Relaxed structures from a DFT study of these cases:
- HfCl4 adsorbed on a full inhibitor layer of (dimethylamino)trimethylsilane (bound by SiMe3(NMe2) → SiC5H14N* + ½ H2; 2.0 per nm²), less one molecule per cell, on bare Mo(110)
- the reaction [C5H14NSi]* + HfCl4 → Cl* + [C5H14NSi]HfCl3* at a full inhibitor layer of (dimethylamino)trimethylsilane (bound by SiMe3(NMe2) → SiC5H14N* + ½ H2; 2.0 per nm²) on bare Mo(110)
- the reaction HfCl4 → HfCl3* + Cl* at a full inhibitor layer of (dimethylamino)trimethylsilane (bound by SiMe3(NMe2) → SiC5H14N* + ½ H2; 2.0 per nm²), less one molecule per cell, on bare Mo(110)
- the reaction HfCl4 → HfCl4* (between the inhibitors) at a full inhibitor layer of (dimethylamino)trimethylsilane (bound by SiMe3(NMe2) → SiC5H14N* + ½ H2; 2.0 per nm²) on bare Mo(110)
- the reaction HfCl4 → HfCl3* + Cl* at a full inhibitor layer of (dimethylamino)trimethylsilane (bound by SiMe3(NMe2) → SiC5H14N* + ½ H2; 2.0 per nm²) on bare Mo(110)
- HfCl4 adsorbed on a full inhibitor layer of (dimethylamino)trimethylsilane (bound by SiMe3(NMe2) → SiC5H14N* + ½ H2; 2.0 per nm²) on bare Mo(110)

They can include metastable forms and reference structures, such as a clean host or a free molecule. Learned potentials proposed many of the starting structures, and made any amorphous part.

A slab (C15Cl4H42HfMo88N3Si3), relaxed in r2SCAN+rVV10 with the first 44 atoms held:
156
Lattice="12.9631 0 0 -6.1003 11.8623 0 0 0 27.5" pbc="T T F"
Mo 6.482 0 6
Mo 9.15 0.539 6
Mo 11.819 1.078 6
Mo 1.525 1.618 6
Mo 4.194 2.157 6
Mo 6.863 2.696 6
Mo 9.532 3.235 6
Mo -0.762 3.774 6
Mo 1.906 4.314 6
Mo 4.575 4.853 6
Mo 7.244 5.392 6
Mo -3.05 5.931 6
Mo -0.381 6.47 6
Mo 2.288 7.01 6
Mo 4.957 7.549 6
Mo 7.625 8.088 6
Mo -2.669 8.627 6
Mo 0 9.166 6
Mo 2.669 9.706 6
Mo 5.338 10.245 6
Mo -4.957 10.784 6
Mo -2.288 11.323 6
Mo 0 0 8.223
Mo 2.669 0.539 8.223
Mo 5.338 1.078 8.223
Mo 8.007 1.618 8.223
Mo 10.676 2.157 8.223
Mo 0.381 2.696 8.223
Mo 3.05 3.235 8.223
Mo 5.719 3.774 8.223
Mo 8.388 4.314 8.223
Mo -1.906 4.853 8.223
Mo 0.763 5.392 8.223
Mo 3.431 5.931 8.223
Mo 6.1 6.47 8.223
Mo 8.769 7.01 8.223
Mo -1.525 7.549 8.223
Mo 1.144 8.088 8.223
Mo 3.813 8.627 8.223
Mo 6.482 9.166 8.223
Mo -3.813 9.706 8.223
Mo -1.144 10.245 8.223
Mo 1.525 10.784 8.223
Mo 4.194 11.323 8.223
Mo 11.815 1.086 10.449
Mo 4.211 2.166 10.414
Mo -0.739 3.76 10.43
Mo 1.894 4.314 10.447
Mo -0.397 6.469 10.433
Mo 4.969 7.548 10.446
Mo 7.617 8.104 10.446
Mo -2.674 8.613 10.435
Mo -4.977 10.803 10.435
Mo 9.129 0.524 10.47
Mo 1.541 1.622 10.464
Mo 6.87 2.714 10.476
Mo 9.538 3.254 10.466
Mo 4.58 4.844 10.464
Mo 7.267 5.411 10.504
Mo 9.911 5.918 10.486
Mo 2.297 7.025 10.455
Mo 0.013 9.18 10.485
Mo 2.683 9.711 10.47
Mo 5.325 10.223 10.477
Mo -2.277 11.332 10.451
Mo 0.376 11.859 10.464
Mo 8.041 1.672 12.546
Mo 3.479 5.977 12.545
Mo -3.823 9.773 12.55
Mo 0.039 0.02 12.594
Mo 2.704 0.619 12.556
Mo 5.361 1.075 12.601
Mo 10.705 2.161 12.563
Mo 3.002 3.261 12.611
Mo 5.668 3.763 12.589
Mo -1.96 4.821 12.606
Mo 0.769 5.351 12.562
Mo 6.129 6.487 12.593
Mo 1.186 8.098 12.56
Mo 6.452 9.1 12.597
Mo 4.167 11.366 12.603
Mo 0.376 2.692 12.666
Mo 8.847 6.98 12.733
Mo -1.419 7.587 12.688
Mo -1.232 10.201 12.658
Mo 3.82 8.564 12.752
Mo 1.565 10.762 12.773
Mo 8.362 4.287 12.864
C 1.375 3.779 14.367
C 9.599 5.398 14.359
H 2.51 3.737 14.548
H 1.144 4.883 14.546
H 9.415 6.639 14.532
H -2.252 5.318 14.578
Cl 7.583 10.202 14.607
C 3.001 11.048 14.597
Cl -0.3 11.379 14.625
H 3.987 11.622 14.626
H 7.418 1.575 14.741
H 5.577 3.075 14.892
Hf -2.95 8.852 14.867
H 3.148 6.152 15.008
H 5.344 6.839 15.135
H 2.345 11.789 15.066
H 9.073 2.087 15.25
N 7.606 3.609 15.185
H 1.792 7.291 15.219
N 3.732 8.177 15.178
Cl -0.987 7.47 15.259
C 8.006 2.225 15.421
H 5.851 4.764 15.417
H 3.614 1.557 15.534
H 11.681 1.97 15.499
C 6.193 3.738 15.538
C 2.816 7.075 15.519
H 5.81 8.508 15.495
H -0.008 0.784 15.703
C 5.053 7.75 15.673
Si 8.725 4.818 15.882
Si 3.207 9.761 15.906
H 2.217 0.591 16.043
H 7.338 6.863 15.981
C -0.404 1.719 16.101
Si 0.854 3.096 16.083
H 0.789 9.197 16.284
C 2.943 1.331 16.383
H 7.751 1.881 16.435
H -0.681 4.963 16.519
H 6.005 3.409 16.569
H 3.786 3.999 16.64
H 2.838 6.861 16.598
H 5.487 10.541 16.609
C 7.805 6.202 16.711
H 5.02 7.519 16.747
H 10.464 3.248 16.817
N 2.269 2.512 16.899
C 1.639 9.52 16.883
C 0.199 4.566 17.026
H -0.714 1.544 17.136
H 0.923 5.383 17.074
C 4.532 10.339 17.098
H 3.541 0.855 17.167
C 9.76 3.989 17.192
Cl -3.137 9.622 17.151
H 8.522 6.803 17.28
H 1.37 10.48 17.334
C 3.205 3.485 17.426
H 7.043 5.85 17.411
H 4.19 11.283 17.535
H 10.326 4.747 17.736
H 1.773 8.806 17.7
H 9.101 3.496 17.913
H 4.711 9.644 17.921
H 2.685 4.247 18.009
H -0.086 4.298 18.046
H 3.921 2.989 18.09

A slab (C15Cl4H42HfMo88N3Si3), relaxed in r2SCAN+rVV10 with the first 44 atoms held:
156
Lattice="12.9631 0 0 -6.1003 11.8623 0 0 0 27.5" pbc="T T F"
Mo 6.482 0 6
Mo 9.15 0.539 6
Mo 11.819 1.078 6
Mo 1.525 1.618 6
Mo 4.194 2.157 6
Mo 6.863 2.696 6
Mo 9.532 3.235 6
Mo -0.762 3.774 6
Mo 1.906 4.314 6
Mo 4.575 4.853 6
Mo 7.244 5.392 6
Mo -3.05 5.931 6
Mo -0.381 6.47 6
Mo 2.288 7.01 6
Mo 4.957 7.549 6
Mo 7.625 8.088 6
Mo -2.669 8.627 6
Mo 0 9.166 6
Mo 2.669 9.706 6
Mo 5.338 10.245 6
Mo -4.957 10.784 6
Mo -2.288 11.323 6
Mo 0 0 8.223
Mo 2.669 0.539 8.223
Mo 5.338 1.078 8.223
Mo 8.007 1.618 8.223
Mo 10.676 2.157 8.223
Mo 0.381 2.696 8.223
Mo 3.05 3.235 8.223
Mo 5.719 3.774 8.223
Mo 8.388 4.314 8.223
Mo -1.906 4.853 8.223
Mo 0.763 5.392 8.223
Mo 3.431 5.931 8.223
Mo 6.1 6.47 8.223
Mo 8.769 7.01 8.223
Mo -1.525 7.549 8.223
Mo 1.144 8.088 8.223
Mo 3.813 8.627 8.223
Mo 6.482 9.166 8.223
Mo -3.813 9.706 8.223
Mo -1.144 10.245 8.223
Mo 1.525 10.784 8.223
Mo 4.194 11.323 8.223
Mo 9.14 0.539 10.45
Mo 11.826 1.098 10.437
Mo 4.214 2.164 10.42
Mo -0.735 3.761 10.431
Mo -0.398 6.467 10.435
Mo -2.675 8.611 10.437
Mo -4.976 10.801 10.436
Mo 0.374 11.859 10.443
Mo 1.546 1.623 10.467
Mo 6.867 2.71 10.473
Mo 9.538 3.253 10.471
Mo 1.897 4.314 10.453
Mo 4.582 4.842 10.469
Mo 7.264 5.407 10.509
Mo 9.91 5.919 10.49
Mo 2.303 7.024 10.469
Mo 4.961 7.545 10.462
Mo 7.615 8.103 10.451
Mo -0.005 9.158 10.463
Mo 2.671 9.71 10.476
Mo 5.312 10.218 10.491
Mo -2.279 11.33 10.45
Mo 8.041 1.627 12.536
Mo -3.822 9.774 12.549
Mo 0.044 0.025 12.595
Mo 2.713 0.62 12.559
Mo 5.358 1.063 12.603
Mo 10.707 2.156 12.562
Mo 3.007 3.265 12.612
Mo 5.679 3.764 12.597
Mo -1.953 4.816 12.609
Mo 0.763 5.349 12.576
Mo 3.474 5.984 12.556
Mo 6.101 6.504 12.604
Mo 1.176 8.061 12.556
Mo 6.44 9.092 12.618
Mo 1.52 10.732 12.613
Mo 4.232 11.384 12.563
Mo 0.379 2.684 12.671
Mo 8.852 6.971 12.745
Mo -1.435 7.582 12.69
Mo -1.206 10.215 12.655
Mo 8.362 4.264 12.849
Mo 3.82 8.661 12.92
C 1.379 3.757 14.376
C 9.582 5.357 14.378
C 3.152 10.587 14.391
H 2.515 3.714 14.549
H 1.146 4.858 14.557
H -2.266 5.281 14.586
H 9.385 6.557 14.575
Cl 7.56 10.209 14.586
H 2.135 11.041 14.584
H 3.837 11.468 14.613
H 7.508 1.376 14.675
Cl -0.572 11.453 14.741
H 5.624 2.927 14.798
Hf -2.975 8.843 14.865
H 3.178 5.889 15.032
H 5.43 6.565 15.122
H 9.136 1.919 15.238
N 7.653 3.431 15.159
H 1.855 7.051 15.318
Cl -0.994 7.479 15.254
N 3.808 7.885 15.266
C 8.063 2.043 15.373
H 5.903 4.583 15.429
H 11.783 1.822 15.463
C 6.235 3.549 15.491
H 5.884 8.224 15.543
H 3.71 1.65 15.601
C 2.879 6.797 15.586
C 5.138 7.45 15.705
H 0.139 0.724 15.805
Si 8.749 4.656 15.876
Si 3.344 9.505 15.881
H 2.322 0.633 16.015
C -0.327 1.656 16.127
Si 0.879 3.078 16.103
H 7.384 6.701 16.107
H 0.9 9.109 16.182
C 3.014 1.379 16.412
H 7.775 1.677 16.37
H 6.019 3.159 16.496
H -0.68 4.939 16.502
H 5.61 10.384 16.474
H 10.561 3.109 16.704
H 2.925 6.541 16.655
H 3.836 4.008 16.764
C 7.823 5.978 16.792
H 5.129 7.17 16.768
C 1.741 9.39 16.817
N 2.299 2.531 16.935
C 0.188 4.543 17.031
C 4.674 10.183 16.998
C 9.829 3.794 17.125
H 0.906 5.363 17.099
H 3.593 0.89 17.204
H -0.684 1.517 17.152
Cl -3.322 9.478 17.176
H 1.51 10.373 17.238
H 8.542 6.525 17.41
H 4.319 11.134 17.406
C 3.203 3.503 17.515
H 7.045 5.59 17.454
H 1.795 8.681 17.647
H 10.364 4.541 17.714
H 9.194 3.229 17.816
H 4.892 9.525 17.842
H -0.12 4.271 18.043
H 2.655 4.269 18.064
H 3.876 3.005 18.223

A slab (C15Cl4H42HfMo88N3Si3), relaxed in r2SCAN+rVV10 with the first 44 atoms held:
156
Lattice="12.9631 0 0 -6.1003 11.8623 0 0 0 27.5" pbc="T T F"
Mo 6.482 0 6
Mo 9.15 0.539 6
Mo 11.819 1.078 6
Mo 1.525 1.618 6
Mo 4.194 2.157 6
Mo 6.863 2.696 6
Mo 9.532 3.235 6
Mo -0.762 3.774 6
Mo 1.906 4.314 6
Mo 4.575 4.853 6
Mo 7.244 5.392 6
Mo -3.05 5.931 6
Mo -0.381 6.47 6
Mo 2.288 7.01 6
Mo 4.957 7.549 6
Mo 7.625 8.088 6
Mo -2.669 8.627 6
Mo 0 9.166 6
Mo 2.669 9.706 6
Mo 5.338 10.245 6
Mo -4.957 10.784 6
Mo -2.288 11.323 6
Mo 0 0 8.223
Mo 2.669 0.539 8.223
Mo 5.338 1.078 8.223
Mo 8.007 1.618 8.223
Mo 10.676 2.157 8.223
Mo 0.381 2.696 8.223
Mo 3.05 3.235 8.223
Mo 5.719 3.774 8.223
Mo 8.388 4.314 8.223
Mo -1.906 4.853 8.223
Mo 0.763 5.392 8.223
Mo 3.431 5.931 8.223
Mo 6.1 6.47 8.223
Mo 8.769 7.01 8.223
Mo -1.525 7.549 8.223
Mo 1.144 8.088 8.223
Mo 3.813 8.627 8.223
Mo 6.482 9.166 8.223
Mo -3.813 9.706 8.223
Mo -1.144 10.245 8.223
Mo 1.525 10.784 8.223
Mo 4.194 11.323 8.223
Mo 11.821 1.072 10.443
Mo 9.544 3.233 10.441
Mo -0.751 3.764 10.432
Mo 4.572 4.859 10.446
Mo 4.96 7.552 10.447
Mo 6.478 0.01 10.473
Mo 9.149 0.529 10.45
Mo 1.533 1.618 10.468
Mo 4.197 2.138 10.485
Mo 6.859 2.692 10.467
Mo 1.901 4.311 10.462
Mo 7.242 5.407 10.464
Mo -3.055 5.946 10.455
Mo -0.382 6.465 10.464
Mo 2.297 7.025 10.462
Mo 7.609 8.102 10.452
Mo -2.684 8.622 10.477
Mo -0.002 9.173 10.45
Mo 2.668 9.712 10.469
Mo 5.328 10.223 10.46
Mo -4.943 10.8 10.472
Mo -2.283 11.323 10.455
Mo 12.925 0.029 12.554
Mo 5.289 1.015 12.625
Mo 8.026 1.688 12.599
Mo 10.667 2.21 12.574
Mo 0.367 2.683 12.633
Mo 3.019 3.288 12.593
Mo 5.715 3.797 12.649
Mo 8.395 4.326 12.558
Mo -1.945 4.859 12.605
Mo 0.8 5.392 12.6
Mo 3.477 5.96 12.58
Mo 6.155 6.432 12.574
Mo -1.477 7.599 12.623
Mo 1.143 8.079 12.59
Mo 6.499 9.156 12.59
Mo -3.798 9.719 12.586
Mo -1.121 10.252 12.598
Mo 4.158 11.388 12.602
Mo 8.839 6.985 12.698
Mo 3.811 8.589 12.692
Mo 1.557 10.735 12.65
Mo 2.626 0.551 12.762
C -2.509 6.472 14.394
C 1.454 3.427 14.462
H -2.052 5.423 14.546
Cl 6.437 2.186 14.576
H 2.582 3.549 14.6
H -1.591 7.127 14.608
C 2.685 11.276 14.554
H 3.77 11.601 14.649
H 1.084 4.371 14.919
H 5.972 8.508 14.912
H 8.286 0.274 15.024
N 3.88 8.648 15.099
H 12.173 0.527 15.223
N 2.366 0.681 15.222
H 9.546 3.63 15.163
H 0.712 8.256 15.239
H 4.469 6.627 15.306
H 5.376 10.149 15.261
H -5.139 10.951 15.326
H 4.417 0.226 15.43
H 8.024 4.493 15.425
H 2.718 6.894 15.359
H -3.445 10.473 15.45
C 5.231 9.092 15.486
H 4.034 1.945 15.575
H 7.134 6.644 15.648
Si 1.208 2.013 15.669
C 3.683 7.298 15.673
Si 2.649 9.829 15.713
C -4.176 11.235 15.75
C 3.692 0.943 15.828
H 11.715 2.091 15.827
C -0.504 1.298 15.943
C 8.874 4.031 15.947
H 7.803 8.243 15.875
Si -3.336 6.698 16.033
C 1.031 8.952 16.023
H 0.238 9.7 16.109
C 7.854 7.213 16.24
H -1.371 4.509 16.428
H 8.532 3.147 16.522
H 5.424 8.914 16.553
H -2.273 8.77 16.711
N 9.565 5.016 16.829
H 3.735 7.32 16.772
H -4.239 11.248 16.85
H 3.652 0.843 16.921
H 12.387 0.89 16.958
H 1.091 8.404 16.97
C -2.3 7.767 17.148
H -1.264 7.429 17.205
C -2.071 4.507 17.27
H 7.537 7.263 17.294
C 1.696 2.658 17.373
H 2.651 3.186 17.372
C 3.21 10.403 17.418
H 4.105 11.027 17.378
Cl 5.716 4.671 17.538
H 10.796 3.487 17.642
H 0.93 3.369 17.7
H 2.411 11.008 17.859
H 1.741 1.869 18.129
H -1.685 5.146 18.063
H 3.402 9.574 18.105
Hf 7.932 4.774 18.24
H -2.709 7.85 18.157
Cl 8.406 2.771 19.313
Cl 8.299 6.381 19.877

A slab (C15Cl4H42HfMo88N3Si3), relaxed in r2SCAN+rVV10 with the first 44 atoms held:
156
Lattice="12.9631 0 0 -6.1003 11.8623 0 0 0 27.5" pbc="T T F"
Mo 6.482 0 6
Mo 9.15 0.539 6
Mo 11.819 1.078 6
Mo 1.525 1.618 6
Mo 4.194 2.157 6
Mo 6.863 2.696 6
Mo 9.532 3.235 6
Mo -0.762 3.774 6
Mo 1.906 4.314 6
Mo 4.575 4.853 6
Mo 7.244 5.392 6
Mo -3.05 5.931 6
Mo -0.381 6.47 6
Mo 2.288 7.01 6
Mo 4.957 7.549 6
Mo 7.625 8.088 6
Mo -2.669 8.627 6
Mo 0 9.166 6
Mo 2.669 9.706 6
Mo 5.338 10.245 6
Mo -4.957 10.784 6
Mo -2.288 11.323 6
Mo 0 0 8.223
Mo 2.669 0.539 8.223
Mo 5.338 1.078 8.223
Mo 8.007 1.618 8.223
Mo 10.676 2.157 8.223
Mo 0.381 2.696 8.223
Mo 3.05 3.235 8.223
Mo 5.719 3.774 8.223
Mo 8.388 4.314 8.223
Mo -1.906 4.853 8.223
Mo 0.763 5.392 8.223
Mo 3.431 5.931 8.223
Mo 6.1 6.47 8.223
Mo 8.769 7.01 8.223
Mo -1.525 7.549 8.223
Mo 1.144 8.088 8.223
Mo 3.813 8.627 8.223
Mo 6.482 9.166 8.223
Mo -3.813 9.706 8.223
Mo -1.144 10.245 8.223
Mo 1.525 10.784 8.223
Mo 4.194 11.323 8.223
Mo 9.151 0.541 10.442
Mo 11.825 1.084 10.445
Mo -0.746 3.772 10.437
Mo 4.58 4.867 10.448
Mo -3.036 5.935 10.443
Mo -0.001 9.176 10.434
Mo -2.289 11.315 10.444
Mo 6.494 0.018 10.483
Mo 1.536 1.619 10.468
Mo 4.193 2.131 10.473
Mo 6.852 2.697 10.466
Mo 9.531 3.232 10.461
Mo 1.902 4.316 10.456
Mo 7.247 5.404 10.477
Mo -0.383 6.475 10.461
Mo 2.305 7.031 10.468
Mo 4.965 7.544 10.46
Mo 7.606 8.089 10.471
Mo -2.691 8.614 10.474
Mo 2.68 9.712 10.469
Mo 5.338 10.214 10.454
Mo -4.941 10.8 10.471
Mo 12.925 0.042 12.557
Mo 5.249 1.001 12.6
Mo 10.703 2.243 12.571
Mo 0.37 2.703 12.63
Mo 3.015 3.302 12.573
Mo 5.725 3.768 12.613
Mo 8.403 4.298 12.573
Mo -1.918 4.892 12.625
Mo 0.808 5.399 12.611
Mo 3.475 5.987 12.566
Mo -1.47 7.604 12.622
Mo 1.146 8.086 12.576
Mo 6.487 9.157 12.573
Mo -3.811 9.722 12.586
Mo -1.147 10.243 12.583
Mo 1.52 10.757 12.609
Mo 4.198 11.393 12.557
Mo 8.052 1.637 12.68
Mo 6.132 6.429 12.658
Mo 8.814 6.948 12.734
Mo 3.775 8.643 12.737
Mo 2.609 0.568 12.774
C -2.434 6.548 14.342
C 1.458 3.545 14.416
C 2.674 11.625 14.372
Cl 6.302 2.127 14.538
H 3.807 11.73 14.516
H 2.591 3.645 14.557
H -1.982 5.53 14.592
H -1.749 7.284 14.834
H 8.451 0.705 14.861
H 1.105 4.509 14.855
H 6.553 4.901 14.87
N 3.592 8.921 15.145
N 2.276 0.787 15.223
Si 8.805 6.497 15.159
H 5.661 8.491 15.202
H 11.986 0.982 15.252
H 9.828 3.598 15.325
H 5.958 6.532 15.285
H 0.324 8.957 15.26
H -5.343 11.158 15.291
H 2.129 7.399 15.379
H 5.272 10.2 15.393
H -3.686 10.562 15.429
H 4.289 0.199 15.465
H 8.075 3.512 15.498
H 3.801 6.841 15.493
H 4.011 1.934 15.645
Si 2.463 10.263 15.647
Si 1.203 2.189 15.694
C 6.099 5.512 15.664
C 4.957 9.191 15.665
C -4.365 11.368 15.726
C 3.12 7.652 15.759
C 3.604 0.95 15.864
H 5.097 5.098 15.863
C -0.538 1.6 16.038
C 8.995 3.762 16.022
H 7.733 8.598 15.985
C 0.745 9.629 16.01
H -1.176 2.483 16.145
H 0.078 10.497 16.068
C 8.511 7.936 16.363
H -3.526 8.518 16.419
N 8.965 5.162 16.491
H -1.873 5.15 16.581
H 5.007 9.065 16.752
H -4.441 11.367 16.824
H 9.112 3.08 16.872
H 3.094 7.728 16.853
H 3.533 0.831 16.952
H 12.405 1.056 16.988
H 0.738 9.133 16.986
C -2.723 5.38 17.23
H 4.019 11.483 17.198
C 1.789 2.868 17.343
H 2.777 3.33 17.301
C 3.066 10.958 17.283
H 8.265 7.67 17.4
H -2.645 6.409 17.573
H 2.323 11.678 17.641
H 1.08 3.64 17.66
Hf 6.983 5.265 17.731
H 1.805 2.109 18.13
Cl 6.313 3.073 18.145
H 10.275 4.728 18.102
H 3.167 10.188 18.053
Cl 5.231 6.664 18.478
Cl 8.342 5.916 19.589

A slab (C10Cl4H28HfMo88N2Si2), relaxed in r2SCAN+rVV10 with the first 44 atoms held:
135
Lattice="12.9631 0 0 -6.1003 11.8623 0 0 0 25" pbc="T T F"
Mo 6.482 0 6
Mo 9.15 0.539 6
Mo 11.819 1.078 6
Mo 1.525 1.618 6
Mo 4.194 2.157 6
Mo 6.863 2.696 6
Mo 9.532 3.235 6
Mo -0.762 3.774 6
Mo 1.906 4.314 6
Mo 4.575 4.853 6
Mo 7.244 5.392 6
Mo -3.05 5.931 6
Mo -0.381 6.47 6
Mo 2.288 7.01 6
Mo 4.957 7.549 6
Mo 7.625 8.088 6
Mo -2.669 8.627 6
Mo 0 9.166 6
Mo 2.669 9.706 6
Mo 5.338 10.245 6
Mo -4.957 10.784 6
Mo -2.288 11.323 6
Mo 0 0 8.223
Mo 2.669 0.539 8.223
Mo 5.338 1.078 8.223
Mo 8.007 1.618 8.223
Mo 10.676 2.157 8.223
Mo 0.381 2.696 8.223
Mo 3.05 3.235 8.223
Mo 5.719 3.774 8.223
Mo 8.388 4.314 8.223
Mo -1.906 4.853 8.223
Mo 0.763 5.392 8.223
Mo 3.431 5.931 8.223
Mo 6.1 6.47 8.223
Mo 8.769 7.01 8.223
Mo -1.525 7.549 8.223
Mo 1.144 8.088 8.223
Mo 3.813 8.627 8.223
Mo 6.482 9.166 8.223
Mo -3.813 9.706 8.223
Mo -1.144 10.245 8.223
Mo 1.525 10.784 8.223
Mo 4.194 11.323 8.223
Mo -0.755 3.76 10.425
Mo 2.301 7.009 10.435
Mo 7.597 8.101 10.436
Mo -0.016 9.176 10.444
Mo 9.146 0.539 10.454
Mo 11.822 1.088 10.459
Mo 1.528 1.625 10.466
Mo 4.196 2.13 10.454
Mo 6.873 2.715 10.47
Mo 9.541 3.24 10.467
Mo 1.906 4.319 10.485
Mo 4.574 4.837 10.462
Mo 7.243 5.405 10.47
Mo 9.893 5.918 10.466
Mo -0.386 6.465 10.471
Mo 4.945 7.535 10.462
Mo -2.687 8.614 10.466
Mo 2.667 9.709 10.465
Mo 5.333 10.244 10.451
Mo -4.945 10.8 10.467
Mo -2.292 11.314 10.462
Mo 0.387 11.86 10.462
Mo -0.001 0.013 12.595
Mo 5.345 1.093 12.581
Mo 8.013 1.615 12.576
Mo 10.681 2.172 12.59
Mo 3.012 3.243 12.603
Mo 5.705 3.767 12.559
Mo -1.927 4.839 12.577
Mo 0.79 5.455 12.628
Mo 6.141 6.477 12.58
Mo 8.805 6.957 12.622
Mo -1.575 7.537 12.625
Mo 1.094 8.108 12.594
Mo 6.525 9.167 12.558
Mo -3.824 9.684 12.594
Mo -1.146 10.189 12.554
Mo 1.564 10.844 12.626
Mo 4.2 11.343 12.575
Mo 2.679 0.514 12.683
Mo 0.405 2.69 12.654
Mo 3.449 5.944 12.719
Mo 3.829 8.636 12.661
Mo 8.332 4.239 12.773
C -2.659 6.38 14.35
H -2.031 5.433 14.538
C 1.533 3.105 14.555
H 2.635 3.342 14.661
Cl 0.627 9.613 14.69
H -2.011 7.134 14.859
Hf 2.141 7.335 14.973
H 6.477 11.794 14.966
H 4.895 0.36 15.051
N 2.778 0.488 15.076
H 1.092 3.977 15.065
N 8.426 4.266 15.156
H 6.721 7.054 15.21
Cl 3.925 9.047 15.218
H -4.434 10.547 15.217
H 4.257 2.003 15.307
H 9.027 2.246 15.335
H 6.351 4.684 15.339
Cl 3.892 5.654 15.274
H -2.667 10.351 15.27
H 10.363 3.404 15.368
C 4.104 0.949 15.546
H 6.79 2.97 15.458
Si 8.981 5.939 15.617
C -3.505 10.978 15.6
Si 1.458 1.603 15.651
C 9.338 3.23 15.703
C 7.089 3.986 15.732
C -0.128 0.62 15.789
H 11.99 1.307 15.885
C 7.529 7.07 15.945
H 7.894 8.101 15.974
Cl 0.543 6.467 16.53
H 4.213 0.804 16.629
H 12.872 0.004 16.695
H -3.529 10.968 16.699
H 9.31 3.224 16.8
H 7.106 4.065 16.829
H 7.104 6.836 16.928
H -2.181 5.257 17.232
C 9.853 5.827 17.273
C 1.859 2.13 17.407
H 2.734 2.781 17.455
H -2.848 6.84 17.594
H 1.013 2.706 17.795
H 9.211 5.397 18.047
H 2.016 1.286 18.085

A slab (C10Cl4H28HfMo88N2Si2), relaxed in r2SCAN+rVV10 with the first 44 atoms held:
135
Lattice="12.9631 0 0 -6.1003 11.8623 0 0 0 25" pbc="T T F"
Mo 6.482 0 6
Mo 9.15 0.539 6
Mo 11.819 1.078 6
Mo 1.525 1.618 6
Mo 4.194 2.157 6
Mo 6.863 2.696 6
Mo 9.532 3.235 6
Mo -0.762 3.774 6
Mo 1.906 4.314 6
Mo 4.575 4.853 6
Mo 7.244 5.392 6
Mo -3.05 5.931 6
Mo -0.381 6.47 6
Mo 2.288 7.01 6
Mo 4.957 7.549 6
Mo 7.625 8.088 6
Mo -2.669 8.627 6
Mo 0 9.166 6
Mo 2.669 9.706 6
Mo 5.338 10.245 6
Mo -4.957 10.784 6
Mo -2.288 11.323 6
Mo 0 0 8.223
Mo 2.669 0.539 8.223
Mo 5.338 1.078 8.223
Mo 8.007 1.618 8.223
Mo 10.676 2.157 8.223
Mo 0.381 2.696 8.223
Mo 3.05 3.235 8.223
Mo 5.719 3.774 8.223
Mo 8.388 4.314 8.223
Mo -1.906 4.853 8.223
Mo 0.763 5.392 8.223
Mo 3.431 5.931 8.223
Mo 6.1 6.47 8.223
Mo 8.769 7.01 8.223
Mo -1.525 7.549 8.223
Mo 1.144 8.088 8.223
Mo 3.813 8.627 8.223
Mo 6.482 9.166 8.223
Mo -3.813 9.706 8.223
Mo -1.144 10.245 8.223
Mo 1.525 10.784 8.223
Mo 4.194 11.323 8.223
Mo -0.755 3.76 10.427
Mo 2.301 7.008 10.436
Mo 7.598 8.101 10.434
Mo -0.017 9.177 10.443
Mo 6.488 -0.001 10.463
Mo 9.145 0.539 10.454
Mo 11.821 1.087 10.458
Mo 1.528 1.625 10.464
Mo 4.196 2.129 10.455
Mo 6.874 2.715 10.47
Mo 9.54 3.239 10.466
Mo 1.907 4.32 10.486
Mo 4.575 4.838 10.461
Mo 7.243 5.406 10.469
Mo 9.893 5.918 10.467
Mo -0.386 6.464 10.472
Mo 4.946 7.536 10.463
Mo -2.687 8.614 10.465
Mo 2.667 9.709 10.465
Mo 5.333 10.244 10.45
Mo -4.946 10.801 10.465
Mo -2.291 11.314 10.462
Mo 0.001 0.017 12.591
Mo 5.342 1.092 12.58
Mo 8.014 1.615 12.577
Mo 10.681 2.171 12.591
Mo 3.013 3.244 12.599
Mo 5.705 3.769 12.56
Mo -1.929 4.838 12.578
Mo 0.793 5.454 12.631
Mo 6.141 6.478 12.579
Mo 8.805 6.958 12.621
Mo -1.574 7.536 12.626
Mo 1.093 8.109 12.594
Mo 6.526 9.169 12.558
Mo -3.823 9.687 12.593
Mo -1.15 10.189 12.555
Mo 1.563 10.843 12.623
Mo 4.202 11.345 12.577
Mo 2.672 0.514 12.69
Mo 0.403 2.687 12.654
Mo 3.451 5.947 12.72
Mo 3.828 8.636 12.659
Mo 8.33 4.238 12.774
C -2.661 6.381 14.35
C 1.532 3.132 14.547
H -2.034 5.434 14.539
H 2.636 3.365 14.649
Cl 0.628 9.614 14.692
H -2.012 7.135 14.859
Hf 2.14 7.343 14.975
H 6.465 11.846 15.016
H 4.884 0.358 15.056
N 2.77 0.511 15.083
H 1.097 4.008 15.055
N 8.424 4.269 15.158
H 6.713 7.049 15.207
Cl 3.928 9.052 15.213
H 4.267 2.011 15.291
H 9.028 2.25 15.34
H 6.347 4.68 15.334
Cl 3.894 5.665 15.276
H -2.7 10.367 15.281
H -4.463 10.586 15.252
H 10.362 3.41 15.374
C 4.102 0.963 15.545
H 6.792 2.969 15.461
Si 8.977 5.943 15.616
C -3.524 11.007 15.619
Si 1.461 1.641 15.66
C 9.336 3.234 15.708
C 7.087 3.987 15.732
C -0.131 0.674 15.831
H 11.995 1.372 15.922
C 7.523 7.073 15.94
H 7.886 8.105 15.959
Cl 0.544 6.474 16.533
H 4.212 0.832 16.629
H 12.869 0.073 16.746
H -3.531 11.006 16.719
H 9.306 3.23 16.804
H 7.1 4.069 16.829
H 7.103 6.845 16.926
H -2.186 5.269 17.237
C 9.846 5.836 17.274
C 1.89 2.188 17.404
H 2.77 2.833 17.432
H -2.859 6.85 17.593
H 1.053 2.775 17.795
H 9.204 5.406 18.048
H 2.049 1.351 18.09
